Relaxed structures: amorphous SiO2/HfO2 with an oxide layer of 50% Ta and 50% Zr

Each slab has the added oxide between SiO2 below and HfO2 above. Learned potentials melted, quenched and relaxed it. DFT then relaxed only its middle, for up to 12 steps.

A slab (Hf24O114Si24Ta4Zr4), relaxed in r2SCAN:
170
Lattice="10.5 0 0 0 10.5 0 0 0 30" pbc="T T F"
O 9.98 6.447 5.469
O 8.835 9.25 5.49
O 1.002 4.284 5.815
O 8.344 1.584 5.896
Si 9.176 7.733 6.107
O 3.7 4.014 6.233
O 8.813 4.104 6.211
O 4.013 0.08 6.271
O 2.123 1.965 6.336
Si 10.143 5.045 6.309
O 7.734 7.048 6.3
O 5.351 8.254 6.263
Si 8.335 0.041 6.419
O 6.27 3.27 6.481
Si 2.203 3.553 6.641
Si 7.845 2.907 6.732
O 1.362 9.98 6.695
O 6.756 10.362 6.758
Si 2.582 0.539 6.923
O 5.545 5.747 6.851
Si 5.262 9.753 6.887
Si 5.084 4.227 7.049
Si 6.294 7.138 6.981
O 10.095 8.07 7.404
O 9.394 0.018 7.674
Si 0.196 9.522 7.76
O 10.331 5.324 7.912
O 1.98 3.914 8.229
O 7.871 2.614 8.347
O 2.798 0.661 8.522
O 6.611 7.559 8.528
O 4.989 9.603 8.474
O 4.756 4.007 8.618
Si 0.583 4.335 8.959
O 10.26 2.956 9.131
O 0.914 9.46 9.208
Si 5.744 8.581 9.482
Si 8.75 2.965 9.611
Si 1.82 0.229 9.774
O 8.484 4.491 10.05
Si 5.109 4.256 10.213
O 0.584 1.071 10.432
O 8.394 7.267 10.372
O 6.792 9.36 10.405
O 0.788 4.741 10.497
O 6.326 5.537 10.525
O 4.794 7.713 10.495
O 8.554 1.816 10.69
O 9.301 9.732 10.695
Si 7.993 5.774 10.844
O 2.851 0.354 11.004
O 5.569 2.96 11.021
Si 9.672 0.735 11.111
O 4.096 5.23 11.072
Si 8.122 8.721 11.08
Si 5.142 6.458 11.48
O 1.901 2.827 12.029
Si 0.826 4.085 12.021
Si 2.64 1.368 12.296
O 8.334 5.781 12.375
O 6.739 1.119 12.645
Si 5.603 2.265 12.578
O 9.702 0.805 12.725
O 7.961 8.674 12.691
O 4.126 1.633 12.806
O 9.918 3.644 12.759
O 1.243 5.459 12.758
O 5.823 6.717 12.882
O 1.784 0.43 13.319
O 5.803 3.398 13.703
Zr 7.72 0.001 13.996
Si 0.333 0.718 13.958
Zr 7.847 6.8 13.99
Si 0.804 6.058 14.183
O 10.035 7.113 14.305
O 0.412 2.174 14.615
O 2.211 6.77 14.604
Ta 9.261 3.453 14.681
O 10.041 10.018 14.711
O 8.043 4.927 14.817
O 6.003 10.353 14.947
O 8.275 1.747 15.052
O 0.351 4.764 15.083
O 3.088 3.684 15.245
O 7.87 8.608 15.281
Zr 4.984 3.84 15.543
O 4.615 8.046 15.863
Ta 9.872 8.543 16.148
Ta 2.864 7.343 16.282
Zr 1.499 3.349 16.354
O 1.312 8.427 16.407
Ta 5.919 9.335 16.512
O 1.761 1.364 16.616
O 9.666 3.166 16.558
O 5.121 5.574 16.569
O 5.266 2.527 16.915
O 9.09 7.038 16.922
O 2.247 5.747 17.033
O 9.697 9.937 17.345
Hf 8.858 1.414 17.372
O 4.587 10.197 17.434
O 7.118 0.122 17.467
O 6.57 8.075 18.105
O 2.038 3.31 18.331
O 3.473 7.629 18.317
Hf 5.59 1.297 18.443
Hf 5.381 6.309 18.404
Hf 1.802 1.145 18.526
O 7.48 2.391 18.461
O 0.117 4.981 18.513
O 10.342 1.79 18.681
Hf 9.049 6.188 18.82
O 7.044 5.309 18.861
O 0.245 7.458 18.894
O 3.684 1.539 19.065
Hf 1.886 6.039 19.074
O 3.972 5.148 19.257
O 1.778 9.851 19.559
O 8.757 9.974 19.909
Hf 3.409 3.365 20.023
Hf 0.11 3.462 20.01
Hf 3.655 8.818 20.014
Hf 7.058 8.931 19.992
O 5.42 10.102 19.971
Hf 7.387 3.583 20.096
Hf 10.453 8.98 20.086
O 5.475 2.692 20.288
O 9.014 4.792 20.337
O 5.298 7.496 20.411
O 8.677 7.486 20.414
O 1.761 4.691 20.518
O 1.727 2.117 20.558
O 8.863 2.333 20.634
O 2.12 7.482 20.573
O 0.095 3.411 22.146
O 3.593 3.41 22.15
O 7.098 3.414 22.152
O 0.1 8.661 22.159
O 3.609 8.664 22.157
O 7.104 8.665 22.162
O 0.1 0.887 22.341
O 3.6 0.888 22.347
O 0.1 6.14 22.345
O 3.6 6.14 22.344
O 7.1 0.891 22.353
O 7.099 6.141 22.352
Hf 1.849 2.005 22.631
Hf 5.349 2.006 22.638
Hf 8.851 2.006 22.634
Hf 1.85 7.256 22.639
Hf 5.351 7.257 22.644
Hf 8.851 7.26 22.645
Hf 0.098 4.67 23.729
Hf 3.596 4.67 23.731
Hf 7.098 4.671 23.736
Hf 0.102 9.924 23.737
Hf 3.601 9.922 23.739
Hf 7.101 9.923 23.743
O 1.847 3.381 24.1
O 5.347 3.38 24.105
O 8.849 3.382 24.103
O 1.853 8.631 24.108
O 5.352 8.633 24.113
O 8.852 8.633 24.116
O 1.848 0.574 24.162
O 5.348 0.573 24.167
O 8.855 0.574 24.164
O 1.849 5.82 24.16
O 5.346 5.82 24.167
O 8.851 5.821 24.164

A slab (Hf24O114Si24Ta4Zr4), relaxed in r2SCAN:
170
Lattice="10.5 0 0 0 10.5 0 0 0 29" pbc="T T F"
O 6.786 10.088 5.088
O 1.712 0.873 5.216
O 9.535 0.22 5.293
O 4.285 0.281 5.281
O 4.627 8.132 5.347
O 7.779 2.079 5.647
O 3.583 2.873 5.639
O 4.343 5.45 5.594
O 2.183 6.984 5.662
Si 5.308 9.598 5.698
Si 8.001 0.454 5.825
Si 3.167 1.306 5.848
Si 0.483 0.132 6.027
O 9.868 6.897 5.972
Si 3.774 6.914 6.058
O 8.024 4.979 6.238
O 0.832 9.074 6.301
Si 4.42 4.039 6.422
Si 0.841 7.464 6.45
Si 7.532 3.424 6.571
O 5.934 3.531 6.629
Si 8.569 6.41 6.861
O 7.524 7.674 7.103
O 5.565 9.463 7.295
O 7.997 10.326 7.355
O 0.487 0.898 7.474
O 3.092 1.121 7.454
O 3.866 6.94 7.703
O 8.294 2.97 7.922
O 3.903 4.361 7.936
Si 7.041 9.083 7.857
O 1.005 6.893 7.974
Si 1.804 0.98 8.419
O 9.058 6.115 8.371
Si 3.947 5.738 8.809
Si 0.034 6.118 8.989
O 0.649 4.636 9.056
O 2.037 10.102 9.206
O 1.656 2.229 9.386
O 5.365 6.369 9.44
O 6.867 8.704 9.403
Si 8.242 2.685 9.536
O 4.28 8.748 9.896
O 7.814 1.192 10.032
Si 0.717 3.352 10.025
Si 5.62 7.864 10.058
O 9.7 2.872 10.219
O 7.182 3.722 10.207
O 3.094 5.452 10.19
O 10.46 6.855 10.411
Si 2.946 9.503 10.397
O 2.013 8.409 11.086
O 3.321 0.174 11.424
O 1.466 3.739 11.406
Si 7.798 0.44 11.483
O 8.913 9.749 11.53
Si 6.288 3.763 11.558
Si 0.896 7.407 11.597
O 6.046 7.742 11.617
O 5.221 2.596 11.655
Si 2.493 4.964 11.655
O 5.647 5.215 11.764
O 6.311 0.023 11.881
O 1.662 6.191 12.292
Zr 4.674 0.903 12.617
O 8.361 1.358 12.739
Si 5.897 6.54 12.652
O 0.029 8.102 12.742
Si 9.854 9.566 12.836
O 7.327 3.716 12.867
O 0.512 0.186 13.033
O 3.394 4.626 12.963
O 9.591 5.04 13.412
O 7.225 6.283 13.56
Si 8.041 4.92 13.728
O 4.71 6.794 13.701
O 3.169 1.877 13.938
O 4.555 9.728 14.085
O 9.072 9.429 14.261
O 5.869 1.835 14.38
Zr 7.819 2.07 14.447
Hf 1.277 1.169 14.534
Ta 3.542 5.548 14.652
O 0.221 2.784 14.954
O 1.742 5.378 15.107
O 8.052 4.095 15.203
Zr 10.376 4.815 15.259
O 4.305 4.124 15.521
O 9.517 6.818 15.484
Hf 4.293 2.03 15.655
Ta 4.554 8.942 15.718
Ta 9.882 8.585 15.78
O 2.85 0.481 15.86
O 3.527 7.287 15.873
O 7.854 0.73 15.98
O 0.415 0.09 16.072
O 6.174 8.14 16.099
O 1.135 8.142 16.238
O 5.256 0.274 16.538
O 5.722 2.509 17.379
O 0.109 4.784 17.371
O 8.889 8.705 17.411
Ta 6.846 0.741 17.545
Zr 1.904 0.446 17.624
O 3.121 2.408 17.571
O 5.707 5.732 17.634
O 3.593 9.157 17.648
O 8.205 5.744 17.776
Hf 6.998 7.423 17.834
Hf 2.132 7.596 17.843
O 8.093 2.331 17.934
Hf 6.961 4.118 18.049
O 2.791 5.65 17.956
O 0.677 1.973 18.215
Hf 1.706 3.873 18.238
O 6.646 9.456 18.305
O 1.054 9.492 18.669
O 0.425 7.169 18.968
Hf 4.438 2.307 19.233
Hf 9.687 5.648 19.171
Hf 4.416 5.792 19.238
Hf 9.556 2.324 19.3
Hf 9.733 9.01 19.27
Hf 4.768 9.405 19.343
O 5.765 0.817 19.409
O 5.639 7.501 19.371
O 5.616 4.019 19.517
O 8.863 0.399 19.599
O 3.212 0.541 19.619
O 0.385 4.019 19.73
O 8.311 4.025 19.715
O 8.424 7.455 19.714
O 3.188 7.556 19.716
O 3.108 3.922 19.767
O 4.33 2.242 21.381
O 9.581 2.238 21.377
O 4.33 5.741 21.38
O 9.579 5.737 21.378
O 4.33 9.239 21.38
O 9.579 9.236 21.378
O 1.801 2.238 21.576
O 7.052 2.237 21.575
O 1.802 5.74 21.575
O 7.051 5.737 21.573
O 1.802 9.24 21.576
O 7.051 9.238 21.573
Hf 2.914 0.489 21.864
Hf 8.164 0.488 21.86
Hf 2.915 3.991 21.864
Hf 8.165 3.988 21.86
Hf 2.916 7.49 21.863
Hf 8.164 7.488 21.861
Hf 0.327 2.237 22.964
Hf 5.579 2.238 22.965
Hf 0.327 5.737 22.963
Hf 5.578 5.737 22.964
Hf 0.328 9.237 22.965
Hf 5.578 9.237 22.965
O 4.281 0.491 23.338
O 9.53 0.49 23.335
O 4.281 3.994 23.34
O 9.531 3.989 23.337
O 4.281 7.491 23.339
O 9.53 7.488 23.336
O 1.473 0.487 23.388
O 6.723 0.487 23.387
O 1.471 3.988 23.386
O 6.723 3.987 23.386
O 1.473 7.488 23.388
O 6.724 7.487 23.384

A slab (Hf24O114Si24Ta4Zr4), relaxed in r2SCAN:
170
Lattice="10.5 0 0 0 10.5 0 0 0 29" pbc="T T F"
O 10.209 9.089 5.07
O 5.078 9.391 5.135
O 7.659 10.104 5.06
O 9.969 1.146 5.158
O 5.818 1.536 5.175
O 4.571 6.675 5.251
O 2.568 8.235 5.27
O 1.618 2.688 5.421
Si 6.171 0 5.636
O 4.926 4.071 5.622
Si 9.177 10.267 5.591
O 2.42 5.132 5.662
Si 4.148 8.184 5.725
O 7.561 3.459 5.81
Si 1.2 8.951 5.784
O 1.77 10.483 5.796
Si 0.911 1.338 5.927
Si 6.017 2.934 6.014
Si 4.015 5.354 6.039
Si 1.333 4.062 6.255
O 10.188 4.301 6.262
Si 8.727 3.839 6.899
O 0.701 8.116 7.088
O 9.097 10.41 7.231
O 6.209 0.022 7.266
O 4.386 8.223 7.347
O 0.667 1.459 7.526
O 5.759 2.565 7.585
O 4.184 5.686 7.648
O 1.819 3.884 7.777
O 8.077 5.046 7.76
O 8.884 2.545 7.872
Si 9.695 1.157 8.116
Si 5.887 1.155 8.376
Si 4.749 7.035 8.408
O 6.361 6.863 8.618
Si 0.97 7.788 8.623
O 1.672 6.351 8.819
Si 7.68 6.04 8.893
O 4.498 0.763 9.104
Si 1.257 4.74 9.101
O 9.941 7.76 9.172
O 10.225 4.631 9.339
O 1.907 8.858 9.378
O 9.684 0.614 9.639
O 6.904 1.514 9.614
O 4.172 7.41 9.838
O 2.287 4.279 10.32
O 8.124 6.412 10.353
Si 3.035 8.385 10.456
Si 9.354 7.471 10.644
Si 4.081 0.708 10.677
O 2.905 1.763 10.971
O 3.689 9.704 11.03
Si 9.316 0.016 11.1
O 8.856 8.931 11.134
Si 6.799 1.648 11.258
Si 2.763 3.298 11.49
O 5.379 0.962 11.613
O 10.373 6.681 11.589
O 2.364 7.602 11.668
O 8.108 0.857 11.772
O 0.137 0.137 12.016
O 6.705 3.083 12.054
O 4.202 3.717 12.11
Si 1.097 7.154 12.534
O 1.733 3.362 12.751
Si 5.487 3.559 13.083
O 0.451 8.361 13.365
Si 0.745 9.966 13.352
O 2.348 10.138 13.411
O 1.678 6.023 13.497
O 5.644 4.925 13.92
Ta 1.12 4.357 14.237
O 5.366 2.38 14.265
O 9.868 5.183 14.43
O 5.347 9.354 14.388
O 0.019 10.437 14.696
O 0.215 2.686 14.811
O 7.329 6.818 14.876
Zr 3.449 9.441 14.874
Ta 8.591 5.715 15.72
Zr 5.439 5.835 15.744
O 4.034 7.46 15.737
O 3.621 0.796 15.819
O 2.088 4.403 15.796
Zr 6.634 8.975 15.84
O 1.838 8.64 15.976
Ta 5.036 1.984 16.084
O 6.397 0.644 16.337
O 4.578 3.895 16.298
O 8.545 9.029 16.267
O 9.019 1.137 16.53
O 7.102 4.757 16.513
Zr 0.03 9.627 16.475
Ta 10.378 2.397 16.572
O 9.353 3.99 16.861
O 1.052 0.836 17.049
O 6.353 7.396 17.038
O 9.277 6.726 17.097
Hf 3.054 7.645 17.575
Hf 3.046 4.243 17.702
O 4.344 5.91 17.702
O 3.822 2.192 17.936
O 3.968 9.535 17.867
O 6.447 2.506 18.011
O 1.194 3.074 18.03
Hf 7.709 0.74 18.073
O 1.819 6.021 18.129
O 6.653 9.488 18.178
Hf 2.66 0.498 18.333
O 1.441 9.143 18.28
Hf 7.926 7.807 18.412
Hf 7.885 4.058 18.452
O 9.231 9.823 18.585
O 9.006 2.167 18.902
O 7.187 5.906 18.851
O 4.188 4.211 19.547
O 4.184 7.649 19.536
O 9.559 4.519 19.563
O 9.557 7.497 19.649
Hf 5.222 2.407 19.728
Hf 0.487 5.992 19.694
Hf 5.336 5.963 19.655
Hf 5.25 9.42 19.686
Hf 0.21 2.755 19.784
Hf 0.201 9.223 19.816
O 4.037 0.63 19.932
O 1.209 0.764 19.989
O 6.663 0.755 20.074
O 6.67 3.937 20.204
O 6.681 7.891 20.195
O 1.499 4.26 20.292
O 1.479 7.683 20.323
O 0.258 2.461 21.851
O 5.509 2.463 21.855
O 0.263 5.964 21.854
O 5.512 5.962 21.854
O 0.261 9.466 21.854
O 5.512 9.465 21.856
O 8.04 5.962 22.049
O 2.787 2.463 22.053
O 8.037 2.462 22.051
O 2.79 5.961 22.052
O 2.789 9.463 22.052
O 8.038 9.463 22.058
Hf 1.676 0.712 22.337
Hf 6.926 0.712 22.341
Hf 1.676 4.213 22.338
Hf 6.925 4.212 22.338
Hf 1.678 7.712 22.338
Hf 6.927 7.712 22.34
Hf 4.261 2.462 23.442
Hf 9.513 2.461 23.439
Hf 4.264 5.961 23.441
Hf 9.512 5.961 23.439
Hf 4.263 9.463 23.441
Hf 9.516 9.461 23.442
O 0.311 0.713 23.811
O 5.559 0.714 23.813
O 0.308 4.212 23.809
O 5.559 4.211 23.811
O 0.31 7.714 23.81
O 5.56 7.711 23.812
O 3.118 0.713 23.864
O 8.37 0.714 23.866
O 3.117 4.213 23.867
O 8.368 4.212 23.862
O 3.119 7.713 23.863
O 8.369 7.71 23.866

A slab (Hf24O114Si24Ta4Zr4), relaxed in r2SCAN:
170
Lattice="10.5 0 0 0 10.5 0 0 0 30" pbc="T T F"
O 7.376 3.233 5.18
O 6.539 0.26 5.589
Si 7.037 1.801 5.966
O 9.09 5.178 6.081
O 6.461 5.6 6.135
Si 7.638 4.477 6.221
O 8.537 1.467 6.493
O 10.352 9.984 6.55
O 4.227 7.091 6.594
O 5.668 2.308 6.705
O 6.605 8.215 6.653
O 0.634 2.072 6.774
O 10.481 7.232 6.809
Si 6.073 9.755 6.805
O 4.453 9.65 6.942
Si 5.798 6.813 6.964
Si 9.944 0.983 7.08
O 2.06 8.692 7.075
O 3.15 3.108 7.171
O 0.946 4.693 7.182
Si 10.15 5.696 7.206
Si 0.469 8.68 7.326
Si 3.575 8.362 7.412
Si 1.544 3.213 7.511
O 7.687 3.846 7.719
Si 4.573 2.698 7.831
O 6.627 10.364 8.221
O 5.784 6.479 8.571
O 9.738 0.863 8.68
O 5.279 3.87 8.746
O 9.519 5.755 8.699
O 4.537 1.378 8.787
O 0.088 8.867 8.908
O 3.736 7.984 9.001
O 1.504 2.949 9.099
Si 6.876 3.673 9.104
Si 5.978 0.838 9.352
O 6.984 2.106 9.523
Si 4.634 6.801 9.699
Si 10.339 10.307 9.753
Si 8.826 5.697 10.14
O 7.647 4.552 10.202
O 3.767 5.504 10.17
O 1.182 0.619 10.361
O 8.051 7.08 10.406
Si 1.364 2.28 10.549
O 5.829 0.208 10.823
O 9.168 10.065 10.864
O 5.44 7.391 10.972
O 2.603 3.125 11.284
O 9.939 5.442 11.275
O 10.482 2.594 11.366
Si 3.198 4.685 11.49
Si 6.932 7.231 11.577
O 1.982 5.668 11.94
Si 5.935 0.991 12.238
O 6.078 2.575 12.263
O 7.365 8.58 12.334
Si 8.49 9.723 12.304
Si 0.489 5.543 12.509
O 4.365 4.669 12.61
O 7.004 5.974 12.579
O 7.459 0.49 12.864
Si 10.037 2.941 12.885
O 4.617 0.603 13.078
O 8.473 3.301 13.173
Zr 6.182 4.323 13.294
O 9.699 9.455 13.299
O 0.457 4.159 13.368
O 0.074 6.675 13.557
O 10.139 1.645 13.883
O 2.351 0.099 14.366
Si 3.742 0.926 14.415
Zr 8.086 1.789 14.578
O 3.395 2.485 14.737
Zr 0.386 10.258 14.703
O 6.593 3.115 15.046
O 6.296 5.513 15.229
O 5.678 8.635 15.412
O 8.729 0.114 15.53
Hf 10.151 6.696 15.464
O 4.854 0.6 15.578
O 0.675 8.41 15.786
O 8.377 7.642 15.86
O 8.965 4.952 15.998
O 1.143 3.074 16.059
Si 2.756 3.063 16.139
Ta 6.643 7.167 16.116
O 3.325 4.567 16.424
O 8.598 2.532 16.473
O 0.401 0.24 16.651
Ta 7.249 4.135 16.68
O 0.798 5.715 16.71
Ta 5.244 9.844 16.918
O 3.357 9.615 17.165
Hf 10.316 3.919 17.256
Ta 9.074 0.545 17.428
O 3.134 2.119 17.429
O 6.926 0.299 17.453
O 6.834 5.857 17.622
Hf 1.495 9.135 17.6
O 5.829 8.081 17.743
O 6.291 3.039 17.833
Zr 2.652 5.59 18.004
O 10.225 1.977 18.205
O 2.123 7.433 18.321
O 9.504 9.559 18.547
O 8.646 4.269 18.61
O 1.222 4.459 18.824
O 4.925 0.06 18.952
O 4.525 5.28 19.07
O 1.524 10.457 19.116
Hf 3.115 1.206 19.17
Hf 6.395 1.623 19.248
Hf 6.032 6.788 19.393
O 8.339 0.977 19.463
Hf 0.124 1.249 20.009
O 4.545 2.404 19.962
O 7.462 7.974 20.099
O 4.546 7.743 20.212
O 1.83 2.315 20.291
O 6.82 3.012 20.647
Hf 8.433 4.235 20.62
Hf 8.328 9.642 20.559
Hf 4.886 4.169 20.741
Hf 1.163 4.18 20.845
Hf 4.795 9.527 20.84
O 9.931 2.909 20.905
O 6.547 5.483 21.01
O 6.563 0.063 21.124
O 3.269 0.14 21.152
O 3.021 4.959 21.222
O 10.066 5.418 21.204
O 10.03 10.372 21.287
O 1.322 4.114 22.89
O 4.816 4.115 22.889
O 8.319 4.12 22.884
O 1.317 9.366 22.887
O 4.825 9.367 22.885
O 8.315 9.368 22.887
O 1.318 1.391 23.087
O 4.822 1.391 23.081
O 8.319 1.396 23.072
O 1.321 6.64 23.082
O 4.819 6.643 23.078
O 8.319 6.643 23.08
Hf 3.068 0.278 23.37
Hf 6.571 0.275 23.369
Hf 10.066 0.278 23.371
Hf 3.07 5.526 23.375
Hf 6.568 5.527 23.37
Hf 10.069 5.529 23.37
Hf 1.319 2.864 24.474
Hf 4.821 2.86 24.472
Hf 8.319 2.862 24.466
Hf 1.319 8.112 24.47
Hf 4.821 8.112 24.47
Hf 8.318 8.112 24.471
O 3.068 4.154 24.848
O 6.567 4.153 24.84
O 10.067 4.155 24.841
O 3.069 9.405 24.839
O 6.568 9.404 24.845
O 10.064 9.405 24.842
O 3.071 1.713 24.898
O 6.574 1.711 24.895
O 10.064 1.714 24.897
O 3.071 6.964 24.898
O 6.568 6.961 24.897
O 10.069 6.964 24.896

A slab (Hf24O114Si24Ta4Zr4), relaxed in r2SCAN:
170
Lattice="10.5 0 0 0 10.5 0 0 0 30" pbc="T T F"
O 6.931 1.698 5.417
O 6.355 4.455 5.646
O 7.755 9.486 5.641
O 8.863 3.273 5.766
O 6.727 7.056 5.916
O 9.401 7.14 6.004
Si 7.271 3.165 6.061
Si 6.895 0.259 6.218
O 5.298 10.439 6.221
O 0.881 2.665 6.254
O 4.234 6.1 6.331
Si 8.002 7.991 6.303
Si 5.842 5.8 6.462
O 1.516 6.285 6.47
O 3.029 1.208 6.839
Si 10.006 3.238 6.903
O 3.01 3.944 6.861
Si 10.464 6.344 7.01
Si 2.876 5.554 7.055
Si 2.219 2.569 7.173
O 10.113 4.796 7.349
Si 4.367 0.51 7.424
O 7.133 3.147 7.674
O 7.339 0.576 7.777
O 8.03 8.326 7.887
O 6.109 5.636 8.049
O 9.803 2.257 8.222
O 5.075 1.674 8.327
O 10.271 7.116 8.434
O 4.183 9.731 8.386
Si 6.678 1.872 8.544
O 2.779 5.827 8.654
O 1.797 2.549 8.753
Si 8.895 7.682 9.092
Si 0.305 2.285 9.478
Si 6.463 6.21 9.495
O 5.661 7.61 9.554
Si 4.567 8.808 9.707
O 8.025 6.548 9.798
O 9.52 8.829 10.025
O 6.9 2.373 10.055
Si 2.698 6.468 10.141
O 3.231 8 10.119
O 10.315 0.883 10.182
O 0.064 3.527 10.498
O 6.198 4.991 10.497
O 7.582 10.364 10.597
O 1.211 6.609 10.743
Si 9.212 10.263 10.671
O 5.135 9.687 10.948
Si 6.754 3.603 11.116
O 3.478 5.493 11.218
O 8.217 3.74 11.78
Si 6.531 9.918 11.795
Si 9.795 3.992 11.877
O 9.935 5.58 12.249
O 9.382 10.176 12.244
O 5.674 3.287 12.254
Si 0.702 6.596 12.275
O 6.283 0.669 12.786
Si 3.208 5.086 12.777
O 0.423 8.091 12.82
O 6.958 8.672 12.781
O 10.489 3.101 13.032
O 3.018 3.483 13.098
O 3.238 0.921 13.22
O 1.835 5.873 13.213
Si 10.38 9.559 13.316
Zr 5.045 1.958 13.52
O 0.872 0.279 13.62
Hf 1.524 2.247 13.844
O 4.368 5.638 13.776
O 9.394 9.226 14.566
Si 3.136 10.474 14.565
Zr 7.347 8.168 14.734
O 2.533 8.987 14.743
O 4.674 0.154 15.07
O 5.479 2.707 15.35
O 6.917 6.126 15.425
O 5.411 8.182 15.412
O 2.304 0.987 15.534
Zr 4.872 6.226 15.544
O 1.481 3.333 15.608
O 7.251 9.973 15.944
O 2.71 6.821 16.13
O 10.154 5.461 16.218
Si 2.365 8.431 16.295
O 8.594 7.777 16.373
Hf 9.265 9.844 16.517
O 10.391 1.022 16.572
Hf 1.472 5.152 16.747
O 4.249 4.757 16.836
Ta 5.419 9.837 16.794
O 0.872 8.725 16.945
Zr 8.425 5.868 17.024
Ta 1.523 1.845 17.085
Ta 5.093 3.092 17.132
O 3.54 9.246 17.087
O 7.044 3.823 17.32
O 3.484 2.26 17.392
O 5.647 0.893 17.94
O 6.034 8.63 18.036
O 1.298 3.522 18.102
O 1.347 6.266 18.4
O 9.182 9.563 18.475
O 9.09 4.397 18.644
O 8.741 1.663 18.722
O 9.125 6.868 18.728
O 1.781 0.975 18.793
O 5.735 6.22 18.933
Hf 0.191 8.234 18.95
Ta 7.684 3.181 19.045
O 5.583 3.14 19.236
O 2.139 8.394 19.618
Hf 5.797 8.142 19.943
Hf 5.477 0.93 20.11
Hf 1.79 3.059 20.06
O 3.316 4.549 20.114
Hf 8.883 0.29 20.182
Hf 2.146 6.275 20.246
O 4.316 9.772 20.191
O 6.987 9.92 20.207
Hf 9.232 5.618 20.309
Hf 5.342 5.059 20.367
O 0.197 9.771 20.404
Hf 2.231 10.285 20.376
O 7.427 4.485 20.517
O 0.632 4.647 20.484
O 3.575 1.753 20.72
O 7.306 1.863 20.727
O 0.383 1.885 20.823
O 4.083 6.972 20.78
O 0.222 7.094 20.769
O 7.318 7.166 20.832
O 2.068 0.582 22.401
O 5.571 0.582 22.401
O 9.066 0.576 22.398
O 2.062 5.83 22.399
O 5.569 5.833 22.396
O 9.072 5.826 22.397
O 2.069 3.107 22.59
O 5.568 3.108 22.587
O 9.068 3.102 22.593
O 2.068 8.357 22.59
O 5.568 8.359 22.588
O 9.07 8.353 22.59
Hf 0.319 1.988 22.882
Hf 3.818 1.991 22.882
Hf 7.317 1.989 22.883
Hf 0.318 7.237 22.883
Hf 3.817 7.242 22.88
Hf 7.317 7.24 22.878
Hf 2.068 4.574 23.981
Hf 5.568 4.575 23.978
Hf 9.068 4.574 23.982
Hf 2.069 9.824 23.983
Hf 5.569 9.825 23.981
Hf 9.068 9.822 23.981
O 3.816 5.866 24.349
O 7.318 5.867 24.349
O 0.316 0.614 24.353
O 3.818 0.616 24.353
O 7.319 0.616 24.357
O 0.319 3.423 24.408
O 3.819 3.425 24.407
O 7.315 3.426 24.408
O 0.316 5.864 24.358
O 0.319 8.673 24.409
O 3.819 8.674 24.409
O 7.317 8.674 24.405
